Relaxed point defects in AlN (Fm-3m)

Each is one defect in a periodic cell, named by the atoms that it adds and removes. Nearby atoms may have rearranged, and its site needn't be the most stable one. Unless it was free, the lattice is the bulk crystal's, which may come from another functional.

C in place of one N atom (Al80CN79, charge -1), relaxed in r2SCAN:
160
Lattice="-4.0379 8.0758 8.0758 -8.0758 8.0758 -4.0379 -4.0379 -8.0758 8.0758" pbc="T T T"
Al -8.076 6.062 -2.019
N -6.057 6.058 -2.019
N -8.1 8.052 -2.02
N -4.032 2.019 -0.006
Al -2.012 2.019 -0.002
N -10.093 4.038 0.005
Al -8.075 4.039 0.003
N -6.054 4.04 0
Al -4.035 4.04 -0.001
N -8.078 6.054 0.003
Al -6.056 6.062 0.001
Al -8.075 8.078 -0.003
Al -10.093 10.095 0
Al -6.053 0 2.022
N -4.033 0 2.018
Al -2.014 0 2.016
N -10.093 2.019 2.019
Al -8.074 2.019 2.026
N -6.048 2.019 2.012
Al -4.035 2.019 2.016
N -2.019 2.019 2.018
Al -10.092 4.038 2.024
N -8.07 4.04 2.017
Al -6.053 4.037 2.022
N -4.033 4.038 2.018
N -10.096 6.063 2.013
Al -8.076 6.057 2.019
N -6.056 6.05 2.025
Al -10.099 8.076 2.016
N -8.082 8.074 2.021
Al -6.059 8.076 2.014
N -10.104 10.095 2.026
Al -8.078 10.095 2.012
Al -10.099 12.113 2.016
Al -6.056 -2.017 4.038
N -4.038 -2.019 4.038
Al -2.019 -2.017 4.038
Al -12.111 0.003 4.038
N -10.093 -0.024 4.013
Al -8.076 0.003 4.041
N -6.052 -0.001 4.038
Al -4.038 0 4.038
N -2.024 -0.001 4.038
N -8.049 2.019 4.016
Al -6.058 2.019 4.038
N -4.038 2.019 4.038
Al -12.11 4.036 4.038
Al -8.076 4.036 4.041
N -6.051 4.039 4.038
Al -4.038 4.038 4.038
N -2.024 4.039 4.038
N -10.093 4.062 4.013
Al -10.095 6.052 4.037
N -8.073 6.06 4.035
Al -6.056 6.056 4.038
N -4.038 6.057 4.038
N -10.097 8.074 4.038
Al -8.077 8.075 4.035
N -6.058 8.076 4.033
Al -10.1 10.095 4.037
N -8.081 10.095 4.032
N -10.097 12.115 4.038
Al -10.092 2.019 4.068
N -8.076 -4.036 6.054
Al -6.054 -4.038 6.052
N -4.038 -4.037 6.052
Al -8.075 -2.013 6.056
N -6.051 -2.025 6.056
Al -4.038 -2.02 6.056
Al -10.095 0.031 6.056
N -8.051 -0.024 6.058
Al -6.062 0 6.059
N -4.042 0 6.058
Al -12.084 2.019 6.054
C -10.095 2.019 6.057
Al -8.105 2.019 6.059
N -6.057 2.019 6.058
Al -4.041 2.019 6.059
Al -10.095 4.007 6.057
Al -6.062 4.038 6.059
N -4.043 4.038 6.058
N -12.138 4.062 6.055
N -8.051 4.062 6.058
Al -12.114 6.052 6.057
N -10.095 6.056 6.057
Al -8.075 6.052 6.056
N -6.051 6.063 6.056
Al -4.038 6.058 6.056
N -12.113 8.074 6.06
Al -10.095 8.072 6.057
N -8.076 8.074 6.054
Al -6.054 8.076 6.052
Al -12.114 10.095 6.063
N -10.095 10.095 6.057
Al -8.075 10.095 6.051
N -12.113 12.115 6.06
Al -10.095 12.118 6.057
N -4.06 -6.057 8.048
Al -10.097 2.019 8.046
N -6.059 -4.036 8.07
N -8.073 -2.022 8.078
Al -6.057 -2.019 8.076
N -4.04 -2.016 8.073
N -10.096 -0.024 8.1
Al -8.078 0.003 8.075
N -6.054 -0.002 8.082
Al -4.041 -0.001 8.077
N -12.141 2.019 8.098
N -8.054 2.019 8.103
Al -6.064 2.019 8.078
N -4.043 2.019 8.082
Al -12.113 4.035 8.072
Al -8.079 4.035 8.076
N -6.055 4.04 8.082
Al -4.041 4.04 8.077
N -10.096 4.062 8.1
N -12.116 6.06 8.078
Al -10.094 6.052 8.076
N -8.073 6.06 8.078
Al -6.057 6.057 8.076
N -4.04 6.054 8.073
N -14.131 8.076 8.081
Al -12.112 8.074 8.079
N -10.092 8.074 8.076
Al -8.073 8.074 8.075
N -6.059 8.074 8.07
Al -14.13 10.095 8.079
N -12.108 10.095 8.082
Al -10.089 10.095 8.076
Al -6.052 -4.038 10.092
Al -8.075 -2.017 10.095
N -6.063 -2.013 10.096
N -8.076 -0.001 10.1
Al -6.06 0 10.099
N -10.096 2.019 10.095
Al -8.076 2.019 10.093
N -6.049 2.019 10.104
N -12.12 4.04 10.097
Al -10.097 4.038 10.09
N -8.076 4.039 10.1
Al -6.06 4.037 10.099
N -14.134 6.05 10.089
Al -12.114 6.057 10.095
N -10.094 6.063 10.101
Al -8.075 6.056 10.095
N -6.063 6.05 10.096
Al -14.13 8.076 10.1
N -12.107 8.074 10.093
Al -6.057 -2.02 12.114
Al -8.076 0 12.114
Al -10.097 2.019 12.111
N -8.076 2.019 12.113
Al -12.115 4.04 12.111
N -10.096 4.038 12.109
Al -8.076 4.038 12.114
Al -14.133 6.062 12.113
N -12.111 6.054 12.111
N -8.075 -0.001 14.128
N -10.102 2.019 14.124
Al -8.076 2.019 14.134

Mg in place of one Al atom (Al79MgN80, charge -1), relaxed in r2SCAN:
160
Lattice="-4.0379 8.0758 8.0758 -8.0758 8.0758 -4.0379 -4.0379 -8.0758 8.0758" pbc="T T T"
N -4.038 4.038 -2.019
Al -8.075 6.068 -2.03
N -6.054 6.054 -2.016
N -8.076 8.076 -1.943
Mg 0 0 0
N -4.046 2.027 -0.001
Al -2.008 2.008 0
Al -8.076 4.039 -0.001
N -6.057 4.039 0.001
Al -4.037 4.037 0
N -8.077 6.048 0.008
Al -6.06 6.059 -0.001
Al -8.077 8.076 0.002
Al -6.057 0 2.019
N -4.047 0 2.027
Al -2.009 0 2.008
N -10.091 2.022 2.016
Al -8.076 2.017 2.022
N -6.057 2.02 2.019
Al -4.037 2.017 2.016
N -2.022 2.021 2.022
Al -10.097 4.036 2.02
N -8.075 4.036 2.019
Al -6.057 4.038 2.019
N -4.038 4.036 2.019
N -10.096 6.057 2.019
Al -8.076 6.054 2.018
N -6.057 6.055 2.019
Al -10.097 8.076 2.017
N -8.078 8.076 2.016
Al -6.057 8.076 2.019
N -10.096 10.094 2.019
Al -8.076 10.097 2.018
Al -10.097 12.115 2.021
N -2.019 -4.038 4.038
Al -6.058 -2.021 4.038
N -4.04 -2.019 4.037
Al -2.018 -2.017 4.037
N -10.019 0 4.038
Al -8.074 0 4.039
N -6.059 0 4.041
Al -4.039 0 4.036
N -2.03 0 4.045
Al -10.105 2.008 4.038
N -8.068 2.028 4.039
Al -6.058 2.021 4.038
N -4.04 2.019 4.037
Al -2.018 2.017 4.037
N -10.086 4.046 4.038
Al -8.076 4.037 4.038
N -6.057 4.039 4.037
Al -4.037 4.039 4.039
N -2.019 4.038 4.038
N -4.036 6.048 4.03
Al -10.092 6.055 4.037
N -8.074 6.057 4.035
Al -6.054 6.059 4.038
N -10.096 8.076 4.033
Al -8.073 8.076 4.037
N -6.064 8.076 4.029
Al -10.092 10.096 4.037
N -8.074 10.094 4.035
N -10.086 12.106 4.038
N -4.038 -4.03 6.048
Al -10.106 0 6.047
Al -12.113 2.008 6.046
N -4.038 4.03 6.048
N -8.083 8.076 6.046
Al -6.055 -4.039 6.059
Al -8.077 -2.017 6.056
N -6.057 -2.019 6.058
Al -4.039 -2.02 6.054
N -8.068 0 6.068
Al -6.059 0 6.059
N -4.042 0 6.059
N -10.092 2.021 6.06
Al -8.077 2.017 6.056
N -6.056 2.019 6.058
Al -4.039 2.02 6.054
N -12.113 4.046 6.065
Al -10.096 4.036 6.055
N -8.076 4.038 6.057
Al -6.055 4.039 6.059
Al -12.113 6.055 6.059
N -10.095 6.057 6.056
Al -8.075 6.058 6.058
N -6.059 6.054 6.054
Al -4.038 6.068 6.068
N -12.109 8.076 6.055
Al -10.092 8.076 6.054
Al -6.046 8.076 6.067
Al -12.113 10.096 6.059
N -10.095 10.094 6.056
Al -8.075 10.093 6.058
N -12.113 12.106 6.065
Al -10.096 12.115 6.055
N -4.038 -5.981 8.076
N -6.065 -4.03 8.076
Al -4.038 -4.036 8.076
N -8.077 -2.019 8.078
Al -6.059 -2.02 8.077
N -4.038 -2.019 8.076
N -10.087 0 8.085
Al -8.078 0 8.077
N -6.055 0 8.08
Al -4.038 0 8.076
N -12.115 2.027 8.083
Al -10.097 2.017 8.075
N -8.077 2.019 8.078
Al -6.059 2.02 8.077
N -4.038 2.019 8.076
Al -12.114 4.037 8.075
N -10.095 4.036 8.076
Al -8.075 4.039 8.075
N -6.065 4.03 8.076
Al -4.038 4.036 8.076
N -8.083 6.048 8.075
N -4.038 5.981 8.076
N -12.111 6.057 8.077
Al -10.094 6.054 8.075
Al -6.046 6.068 8.076
N -14.121 8.076 8.068
Al -12.113 8.076 8.078
N -10.092 8.076 8.073
Al -8.077 8.076 8.075
N -6.133 8.076 8.075
N -12.111 10.094 8.077
Al -10.093 10.097 8.075
Al -6.055 -4.039 10.093
Al -8.075 -2.021 10.096
N -6.056 -2.019 10.094
N -8.073 0 10.097
Al -6.054 0 10.097
N -10.094 2.02 10.095
Al -8.075 2.021 10.096
N -6.056 2.019 10.094
N -12.113 4.039 10.095
Al -10.095 4.038 10.095
N -8.076 4.039 10.095
Al -6.055 4.039 10.093
N -14.129 6.054 10.092
Al -12.114 6.059 10.098
N -10.094 6.055 10.095
Al -8.075 6.059 10.092
N -6.06 6.054 10.097
Al -14.142 8.076 10.106
N -12.104 8.076 10.087
Al -6.058 -2.017 12.115
Al -8.075 0 12.112
Al -10.092 2.017 12.114
N -8.074 2.028 12.106
Al -6.058 2.017 12.115
Al -12.114 4.039 12.114
N -10.094 4.036 12.113
Al -8.075 4.037 12.115
N -12.106 6.048 12.115
Al -14.143 6.068 12.114
N -8.075 0 14.057
N -10.097 2.021 14.13
Al -8.076 2.008 14.143

Zn in place of one Al atom (Al79N80Zn, charge -1), relaxed in r2SCAN:
160
Lattice="-4.0379 8.0758 8.0758 -8.0758 8.0758 -4.0379 -4.0379 -8.0758 8.0758" pbc="T T T"
N -4.038 4.038 -2.019
Al -8.078 6.068 -2.03
N -6.059 6.057 -2.017
N -8.078 8.075 -1.927
Zn 0 0 0
N -4.047 2.029 -0.003
Al -2.008 2.007 -0.002
Al -8.077 4.038 0.001
N -6.058 4.04 0
Al -4.038 4.037 -0.001
N -8.079 6.047 0.009
Al -6.062 6.059 0
Al -8.08 8.076 0.009
Al -6.057 0 2.019
N -4.049 0 2.026
Al -2.01 0 2.005
N -10.093 2.019 2.022
Al -8.076 2.017 2.024
N -6.057 2.021 2.019
Al -4.038 2.017 2.014
N -2.021 2.019 2.016
Al -10.096 4.036 2.021
N -8.075 4.036 2.021
Al -6.057 4.038 2.019
N -4.039 4.036 2.018
N -10.097 6.056 2.016
Al -8.077 6.053 2.018
N -6.057 6.055 2.019
Al -10.099 8.076 2.017
N -8.079 8.076 2.013
Al -6.057 8.076 2.019
N -10.097 10.095 2.016
Al -8.077 10.099 2.019
Al -10.096 12.116 2.021
N -2.019 -4.038 4.038
Al -6.057 -2.023 4.039
N -4.04 -2.018 4.035
Al -2.019 -2.017 4.034
N -10.003 0 4.04
Al -8.067 0 4.042
N -6.063 0 4.041
Al -4.043 0 4.035
N -2.035 0 4.045
Al -10.106 2.008 4.04
N -8.066 2.029 4.041
Al -6.057 2.023 4.039
N -4.04 2.018 4.035
Al -2.019 2.017 4.033
N -10.085 4.048 4.039
Al -8.075 4.037 4.039
N -6.055 4.04 4.037
Al -4.037 4.038 4.038
N -2.019 4.038 4.038
N -4.035 6.047 4.028
Al -10.09 6.057 4.035
N -8.072 6.058 4.035
Al -6.051 6.059 4.038
N -10.096 8.076 4.033
Al -8.072 8.076 4.032
N -6.063 8.076 4.027
Al -10.09 10.095 4.035
N -8.073 10.094 4.036
N -10.085 12.104 4.039
N -4.037 -4.028 6.047
Al -10.108 0 6.048
Al -12.116 2.007 6.046
N -4.037 4.029 6.048
N -8.083 8.076 6.041
Al -6.055 -4.04 6.058
Al -8.08 -2.017 6.057
N -6.06 -2.019 6.06
Al -4.041 -2.019 6.052
N -8.069 0 6.073
Al -6.059 0 6.061
N -4.043 0 6.059
N -10.097 2.019 6.059
Al -8.08 2.017 6.057
N -6.06 2.019 6.06
Al -4.041 2.02 6.052
N -12.114 4.047 6.066
Al -10.097 4.036 6.056
N -8.076 4.038 6.057
Al -6.055 4.04 6.058
Al -12.11 6.056 6.062
N -10.092 6.056 6.054
Al -8.071 6.058 6.057
N -6.054 6.057 6.055
Al -4.036 6.068 6.068
N -12.109 8.075 6.055
Al -10.092 8.076 6.053
Al -6.043 8.076 6.067
Al -12.11 10.095 6.062
N -10.092 10.095 6.054
Al -8.071 10.093 6.057
N -12.114 12.104 6.067
Al -10.097 12.116 6.055
N -4.038 -5.964 8.076
N -6.066 -4.028 8.075
Al -4.038 -4.028 8.076
N -8.079 -2.018 8.078
Al -6.062 -2.019 8.079
N -4.038 -2.019 8.076
N -10.088 0 8.087
Al -8.079 0 8.081
N -6.055 0 8.081
Al -4.038 0 8.076
N -12.117 2.029 8.086
Al -10.1 2.017 8.076
N -8.079 2.018 8.078
Al -6.062 2.019 8.079
N -4.038 2.019 8.076
Al -12.115 4.037 8.076
N -10.096 4.036 8.076
Al -8.076 4.038 8.075
N -6.066 4.028 8.075
Al -4.038 4.028 8.076
N -8.085 6.047 8.073
N -4.038 5.964 8.075
Al -14.133 6.058 8.08
N -12.111 6.058 8.079
Al -10.094 6.053 8.075
Al -6.046 6.068 8.074
N -14.117 8.076 8.069
Al -12.108 8.076 8.079
N -10.089 8.076 8.073
Al -8.084 8.076 8.072
N -6.149 8.075 8.074
Al -14.133 10.093 8.08
N -12.111 10.094 8.079
Al -10.094 10.098 8.075
Al -6.055 -4.04 10.093
Al -8.075 -2.023 10.095
N -6.054 -2.019 10.098
N -8.072 0 10.101
Al -6.053 0 10.097
N -10.095 2.021 10.095
Al -8.075 2.023 10.095
N -6.054 2.019 10.098
N -12.113 4.04 10.096
Al -10.094 4.038 10.095
N -8.076 4.04 10.094
Al -6.055 4.04 10.092
N -14.131 6.057 10.097
Al -12.114 6.059 10.1
N -10.095 6.055 10.095
Al -8.076 6.059 10.09
N -6.059 6.057 10.093
Al -14.142 8.075 10.109
N -12.103 8.076 10.088
Al -8.071 0 12.105
Al -10.09 2.017 12.114
N -8.072 2.029 12.105
Al -12.113 4.038 12.115
N -10.093 4.036 12.113
Al -8.075 4.037 12.113
N -12.104 6.047 12.117
Al -14.144 6.068 12.116
N -8.073 0 14.041
N -10.092 2.019 14.13
Al -8.073 2.008 14.144

Hg in place of one Al atom (Al38HgN39, charge +3), loosely relaxed in r2SCAN:
78
Lattice="-6.0568 4.0379 6.0568 -6.0568 -6.0568 4.0379 6.0568 4.0379 6.0568" pbc="T T T"
N -2.007 -2.004 2.018
Al -2.066 0.01 2.073
N 0.007 0.014 2.105
Hg -6.052 -6.051 4.045
Al -3.984 -3.988 4.041
N -4.036 -2.004 4.043
Al -2.016 -2.007 4.037
Al -2.013 2.025 4.048
Al 2.023 2.025 4.047
Al -4.03 0.015 4.052
N -2.01 0.01 4.052
Al 0.005 0.013 4.125
N -4.038 2.033 4.053
N 0.005 2.022 4.054
Al -6.051 -3.994 6.11
N -4.036 -4.037 6.055
N -6.051 -2.026 6.055
Al -4.03 -2.022 6.054
N -2.009 -2.014 6.055
Al -6.051 -0.074 6.073
N -4.036 -0.003 6.063
Al -2.016 0.001 6.069
N 0.006 0.001 6.074
N -6.049 1.949 6.072
Al -3.982 1.979 6.065
N -2.002 2.028 6.069
Al 0.007 2.026 6.067
N 2.015 2.026 6.069
Al -2.063 -2.016 8.034
Al 0.006 0.051 8.042
N -8.06 -2.018 8.085
Al -6.05 -2.021 8.076
N -4.04 -2.018 8.083
Al -8.069 0.001 8.08
N -6.052 -0.005 8.072
Al -4.034 0 8.08
N -2.007 -0.001 8.089
Al -6.051 1.979 8.121
N -4.038 2.031 8.075
Al -2.013 2.03 8.084
N 0.005 2.036 8.093
Al 2.023 2.031 8.083
Al -3.983 4.048 8.129
N -2.004 4.049 8.08
N 2.015 4.05 8.08
Al 0.005 4.052 8.087
N -10.007 -2.012 10.102
Al -7.987 -2.012 10.101
N -6.049 -2.013 10.101
Al -4.11 -2.014 10.1
N -2.09 -2.012 10.101
N -8.059 0.004 10.094
Al -6.051 0.006 10.097
N -4.043 0.004 10.094
Al -2.064 0.05 10.099
N 0.007 0.085 10.095
N -6.051 2.031 10.09
Al -4.029 2.031 10.093
N -2.009 2.033 10.101
Al 0.006 2.109 10.091
N -4.035 4.046 10.109
Al -2.015 4.053 10.109
N 0.006 4.059 10.108
Al 0.006 6.025 10.053
N -2.007 6.07 10.11
Al -6.051 2.018 12.04
Al -8.069 0.007 12.116
N -6.052 0.009 12.11
Al -4.035 0.007 12.115
N -2.01 0 12.11
N -4.035 2.022 12.11
Al -2.014 2.016 12.112
Al -4.029 4.038 12.125
N -2.009 4.035 12.119
Al -2.063 6.018 12.122
N -6.05 2.02 14.061
Al -3.98 2.022 14.089
N -4.038 4.037 14.144

Hg in place of one Al atom (Al79HgN80, charge -1), relaxed in r2SCAN:
160
Lattice="-4.0379 8.0758 8.0758 -8.0758 8.0758 -4.0379 -4.0379 -8.0758 8.0758" pbc="T T T"
N -4.038 4.038 -2.019
Al -8.076 6.045 -2.007
N -6.056 6.056 -2.017
N -8.078 8.076 -1.807
Hg 0 0 0
N -4.062 2.041 -0.003
Al -2.031 2.031 -0.001
Al -8.077 4.034 0.006
N -6.059 4.043 0.001
Al -4.044 4.042 -0.002
N -8.079 6.035 0.023
Al -10.095 6.058 0.003
Al -6.062 6.059 0.005
Al -10.095 10.094 0.003
Al -8.081 8.076 0.057
Al -6.057 0 2.019
N -4.064 0 2.038
Al -2.033 0 2.029
N -10.092 2.02 2.018
Al -8.071 2.017 2.024
N -6.057 2.023 2.019
Al -4.043 2.017 2.014
N -2.022 2.02 2.02
Al -10.097 4.041 2.021
N -8.075 4.033 2.021
Al -6.057 4.038 2.019
N -4.039 4.033 2.017
Al -8.077 6.045 2.021
N -10.097 6.058 2.02
N -6.057 6.053 2.019
Al -10.107 8.076 2.019
N -8.084 8.076 2.02
Al -6.057 8.076 2.019
N -10.097 10.093 2.02
Al -8.077 10.106 2.021
Al -10.097 12.111 2.021
N -2.019 -4.038 4.038
Al -6.055 -2.03 4.039
N -4.042 -2.017 4.033
N -9.882 0 4.039
Al -8.019 0 4.043
N -6.056 0 4.046
Al -4.046 0 4.039
Al -10.083 2.031 4.038
N -8.052 2.041 4.041
Al -6.055 2.03 4.039
N -4.042 2.017 4.033
Al -8.07 4.042 4.039
N -6.054 4.043 4.037
Al -4.036 4.034 4.032
N -2.019 4.038 4.038
N -10.073 4.062 4.038
N -4.034 6.035 4.014
Al -10.085 6.059 4.036
N -8.071 6.059 4.034
Al -6.051 6.059 4.033
N -10.1 8.076 4.027
Al -8.076 8.076 4.03
N -6.075 8.076 4.012
Al -10.085 10.093 4.036
N -8.071 10.092 4.034
N -10.073 12.09 4.038
N -2.047 0 4.059
N -4.038 -4.014 6.035
Al -4.04 -2.017 6.047
Al -4.04 2.017 6.047
N -4.038 4.015 6.035
Al -4.037 6.045 6.045
Al -10.094 8.076 6.044
N -8.097 8.076 6.029
Al -6.068 8.076 6.043
Al -6.055 -4.035 6.059
Al -8.073 -2.018 6.057
N -6.056 -2.017 6.059
Al -10.084 0 6.071
N -8.054 0 6.085
Al -6.057 0 6.069
N -4.049 0 6.062
Al -12.115 2.031 6.069
N -10.094 2.02 6.059
Al -8.073 2.018 6.057
N -6.056 2.018 6.059
Al -10.097 4.041 6.054
N -8.076 4.038 6.057
Al -6.055 4.035 6.059
N -12.114 4.062 6.079
Al -12.111 6.059 6.067
N -10.096 6.058 6.054
Al -8.079 6.058 6.057
N -6.058 6.056 6.054
N -12.103 8.076 6.052
Al -12.111 10.093 6.067
N -10.096 10.093 6.054
Al -8.079 10.094 6.057
N -12.114 12.09 6.079
Al -10.097 12.111 6.055
N -4.038 -5.845 8.076
N -6.079 -4.014 8.076
Al -4.038 -3.981 8.076
N -8.081 -2.017 8.08
Al -6.067 -2.017 8.078
N -4.038 -2.011 8.076
N -10.076 0 8.102
Al -8.075 0 8.084
N -6.052 0 8.086
Al -4.038 0 8.076
N -12.117 2.041 8.099
Al -10.1 2.017 8.081
N -8.081 2.017 8.08
Al -6.067 2.017 8.078
N -4.038 2.011 8.076
Al -12.115 4.042 8.082
N -10.097 4.033 8.076
Al -8.082 4.034 8.074
N -6.079 4.014 8.076
Al -4.038 3.981 8.076
N -4.038 5.845 8.076
Al -10.097 6.045 8.075
N -8.099 6.035 8.072
Al -6.069 6.045 8.075
N -12.11 6.059 8.081
N -14.104 8.076 8.054
Al -12.105 8.076 8.075
N -10.096 8.076 8.068
Al -8.133 8.076 8.071
N -6.269 8.076 8.074
N -12.11 10.093 8.081
Al -10.097 10.106 8.075
Al -6.055 -4.035 10.093
Al -8.075 -2.03 10.093
N -6.054 -2.017 10.094
N -8.068 0 10.094
Al -6.044 0 10.095
N -10.095 2.023 10.095
Al -8.075 2.03 10.093
N -6.054 2.018 10.094
N -12.113 4.043 10.097
Al -10.095 4.038 10.095
N -8.077 4.043 10.092
Al -6.055 4.035 10.093
N -14.13 6.056 10.094
Al -12.109 6.059 10.1
N -10.095 6.053 10.095
Al -8.081 6.059 10.09
N -6.059 6.056 10.096
Al -14.118 8.076 10.084
N -12.088 8.076 10.076
Al -6.057 -2.018 12.111
Al -8.07 0 12.057
Al -10.089 2.017 12.109
N -8.072 2.041 12.09
Al -6.057 2.018 12.111
Al -12.108 4.034 12.115
N -10.092 4.033 12.113
Al -8.074 4.042 12.108
Al -14.121 6.045 12.114
N -12.09 6.035 12.117
N -8.074 0 13.92
N -10.096 2.02 14.13
Al -8.075 2.031 14.121

Hg in place of one Al atom (Al79HgN80, charge +1, atomic moments summing to 1.6 μB), relaxed in r2SCAN:
160
Lattice="-4.0379 8.0758 8.0758 -8.0758 8.0758 -4.0379 -4.0379 -8.0758 8.0758" pbc="T T T"
N -4.038 4.038 -2.019
Al -8.074 6.023 -1.985
N -6.057 6.059 -2.022
N -8.075 8.076 -1.878
Hg 0 0 0
N -4.054 2.028 -0.001
Al -2.054 2.053 0.001
Al -8.077 4.03 0.009
N -6.06 4.04 0.001
Al -4.047 4.046 -0.001
N -8.076 6.048 0.016
Al -10.096 6.054 0.009
Al -6.056 6.055 0.007
Al -10.096 10.097 0.009
Al -8.077 8.076 0.064
Al -6.057 0 2.019
N -4.053 0 2.029
N -10.098 2.017 2.02
Al -8.069 2.022 2.018
N -6.057 2.021 2.019
Al -4.045 2.022 2.02
N -2.016 2.017 2.018
Al -10.093 4.045 2.017
N -8.076 4.036 2.022
Al -6.057 4.038 2.019
N -4.038 4.036 2.016
Al -8.076 6.049 2.026
N -10.095 6.059 2.023
N -6.057 6.055 2.019
Al -10.102 8.076 2.025
N -8.078 8.076 2.028
Al -6.057 8.076 2.019
N -10.095 10.093 2.023
Al -8.076 10.103 2.025
Al -10.093 12.106 2.018
Al -2.053 0.001 2.053
N -2.019 -4.038 4.038
Al -6.05 -2.027 4.038
N -4.037 -2.017 4.036
N -9.952 0 4.038
Al -8.011 0 4.038
N -6.047 0 4.04
Al -4.043 0 4.046
N -8.06 2.029 4.038
Al -6.05 2.027 4.038
N -4.037 2.017 4.036
Al -10.06 2.053 4.036
Al -8.067 4.046 4.039
N -6.054 4.04 4.038
Al -4.036 4.03 4.029
N -2.019 4.038 4.038
N -10.086 4.052 4.038
N -4.038 6.048 4.023
Al -10.089 6.062 4.039
N -8.074 6.059 4.039
Al -6.057 6.055 4.032
N -10.098 8.076 4.036
Al -8.083 8.076 4.033
N -6.066 8.076 4.023
Al -10.089 10.09 4.039
N -8.074 10.093 4.038
N -10.086 12.099 4.038
N -2.027 0 4.053
N -4.038 -4.024 6.048
N -4.038 4.024 6.048
Al -4.04 6.023 6.023
Al -10.101 8.076 6.049
N -8.091 8.076 6.048
Al -6.092 8.076 6.023
Al -6.058 -4.03 6.055
Al -8.067 -2.022 6.058
N -6.053 -2.017 6.057
Al -4.037 -2.014 6.051
Al -10.06 0 6.091
N -8.061 0 6.066
Al -6.051 0 6.064
N -4.04 0 6.061
N -10.095 2.017 6.053
Al -8.067 2.022 6.058
N -6.053 2.017 6.057
Al -4.037 2.014 6.051
Al -12.112 2.053 6.09
Al -10.093 4.045 6.059
N -8.076 4.038 6.057
Al -6.058 4.031 6.055
N -12.114 4.052 6.066
Al -12.115 6.062 6.063
N -10.099 6.059 6.057
Al -8.085 6.054 6.056
N -6.056 6.059 6.061
N -12.112 8.076 6.053
Al -12.115 10.09 6.063
N -10.099 10.093 6.057
Al -8.085 10.097 6.056
N -12.114 12.1 6.066
Al -10.093 12.106 6.059
N -4.038 -5.916 8.075
N -6.066 -4.024 8.076
Al -4.038 -3.974 8.076
N -8.077 -2.017 8.075
Al -6.063 -2.014 8.075
N -4.038 -2.009 8.076
N -10.085 0 8.091
Al -8.068 0 8.081
N -6.053 0 8.078
Al -4.038 0 8.076
N -12.114 2.028 8.091
Al -10.094 2.021 8.082
N -8.077 2.017 8.075
Al -6.063 2.014 8.075
N -4.038 2.009 8.076
Al -12.115 4.046 8.085
N -10.098 4.036 8.076
Al -8.085 4.03 8.075
N -6.066 4.024 8.076
Al -4.038 3.974 8.076
N -4.038 5.916 8.077
Al -10.101 6.049 8.076
N -8.092 6.047 8.075
Al -6.091 6.023 8.077
N -12.114 6.059 8.078
Al -12.109 8.076 8.068
N -10.104 8.076 8.074
Al -8.14 8.076 8.076
N -6.2 8.076 8.076
N -12.114 10.093 8.078
Al -10.101 10.103 8.075
Al -6.059 -4.031 10.096
Al -8.075 -2.027 10.089
N -6.057 -2.017 10.091
N -8.074 0 10.086
Al -6.05 0 10.089
N -10.095 2.021 10.094
Al -8.075 2.027 10.088
N -6.057 2.017 10.091
N -12.113 4.04 10.098
Al -10.095 4.038 10.095
N -8.076 4.04 10.092
Al -6.059 4.031 10.096
N -14.136 6.059 10.096
Al -12.107 6.054 10.094
N -10.094 6.055 10.095
Al -8.082 6.054 10.096
N -6.053 6.059 10.094
Al -14.099 8.075 10.061
N -12.099 8.076 10.085
Al -6.056 -2.022 12.105
Al -8.075 0 12.05
N -6.049 0 12.099
Al -10.095 2.021 12.107
N -8.076 2.028 12.098
Al -6.056 2.022 12.105
Al -12.105 4.03 12.115
N -10.092 4.036 12.113
Al -8.074 4.046 12.105
Al -14.098 6.023 12.113
N -12.098 6.048 12.114
N -8.076 0 13.991
N -10.094 2.017 14.136
Al -8.078 2.053 14.099
